Relaxed surfaces of Cd5Sr6 (I4/mmm)

Miller indices refer to the conventional cell with roughly a = 4.0 Å, c = 47.0 Å. A slab's termination, or an adsorbate's site, needn't be the most stable one. Unless it was free, the lattice is the bulk crystal's, which may come from another functional.

A (001) slab (Cd5Sr6), relaxed in RPBE:
11
Lattice="4.1647 0 0 0 4.1647 0 0 0 36.0206" pbc="T T F"
Sr 0 0 7.732
Cd 2.082 2.082 9.663
Sr 0 0 11.793
Cd 2.082 2.082 13.863
Sr 0 0 15.937
Cd 2.082 2.082 18.01
Sr 0 0 20.083
Cd 2.082 2.082 22.158
Sr 0 0 24.227
Cd 2.082 2.082 26.357
Sr 0 0 28.289

A (001) slab with N added as an adsorbate (Cd10NSr12), relaxed in RPBE with the first 18 atoms held:
23
Lattice="4.1647 4.1647 0 -4.1647 4.1647 0 0 0 36.0206" pbc="T T F"
Sr 0 0 6.482
Sr 0 4.165 6.482
Cd -2.082 2.082 8.413
Cd 2.082 2.082 8.413
Sr 0 0 10.543
Sr 0 4.165 10.543
Cd -2.082 2.082 12.613
Cd 2.082 2.082 12.613
Sr 0 0 14.687
Sr 0 4.165 14.687
Cd -2.082 2.082 16.76
Cd 2.082 2.082 16.76
Sr 0 0 18.833
Sr 0 4.165 18.833
Cd -2.082 2.082 20.908
Cd 2.082 2.082 20.908
Sr 0 0 22.977
Sr 0 4.165 22.977
Cd -2.082 2.234 25.101
Cd -2.082 6.032 25.196
N 2.082 2.556 27.29
Sr 0.158 4.024 27.28
Sr 4.007 4.024 27.28

A (001) slab with N added as an adsorbate (Cd10NSr12), relaxed in RPBE with the first 18 atoms held:
23
Lattice="4.1647 4.1647 0 -4.1647 4.1647 0 0 0 36.0206" pbc="T T F"
Sr 0 0 6.482
Sr 0 4.165 6.482
Cd -2.082 2.082 8.413
Cd 2.082 2.082 8.413
Sr 0 0 10.543
Sr 0 4.165 10.543
Cd -2.082 2.082 12.613
Cd 2.082 2.082 12.613
Sr 0 0 14.687
Sr 0 4.165 14.687
Cd -2.082 2.082 16.76
Cd 2.082 2.082 16.76
Sr 0 0 18.833
Sr 0 4.165 18.833
Cd -2.082 2.082 20.908
Cd 2.082 2.082 20.908
Sr 0 0 22.977
Sr 0 4.165 22.977
Cd 1.989 6.154 25.117
Cd 2.183 2.183 25.171
Sr 0.133 0.133 27.303
N 1.861 1.861 27.323
Sr -0.047 4.117 27.263

A (001) slab with N added as an adsorbate (Cd10NSr12), relaxed in RPBE with the first 18 atoms held:
23
Lattice="4.1647 4.1647 0 -4.1647 4.1647 0 0 0 36.0206" pbc="T T F"
Sr 0 0 6.482
Sr 0 4.165 6.482
Cd -2.082 2.082 8.413
Cd 2.082 2.082 8.413
Sr 0 0 10.543
Sr 0 4.165 10.543
Cd -2.082 2.082 12.613
Cd 2.082 2.082 12.613
Sr 0 0 14.687
Sr 0 4.165 14.687
Cd -2.082 2.082 16.76
Cd 2.082 2.082 16.76
Sr 0 0 18.833
Sr 0 4.165 18.833
Cd -2.082 2.082 20.908
Cd 2.082 2.082 20.908
Sr 0 0 22.977
Sr 0 4.165 22.977
Cd -1.967 6.248 24.799
Cd 1.967 6.248 24.799
N 0 2.085 25.335
Sr 0 0.175 26.768
Sr 0 3.995 26.768
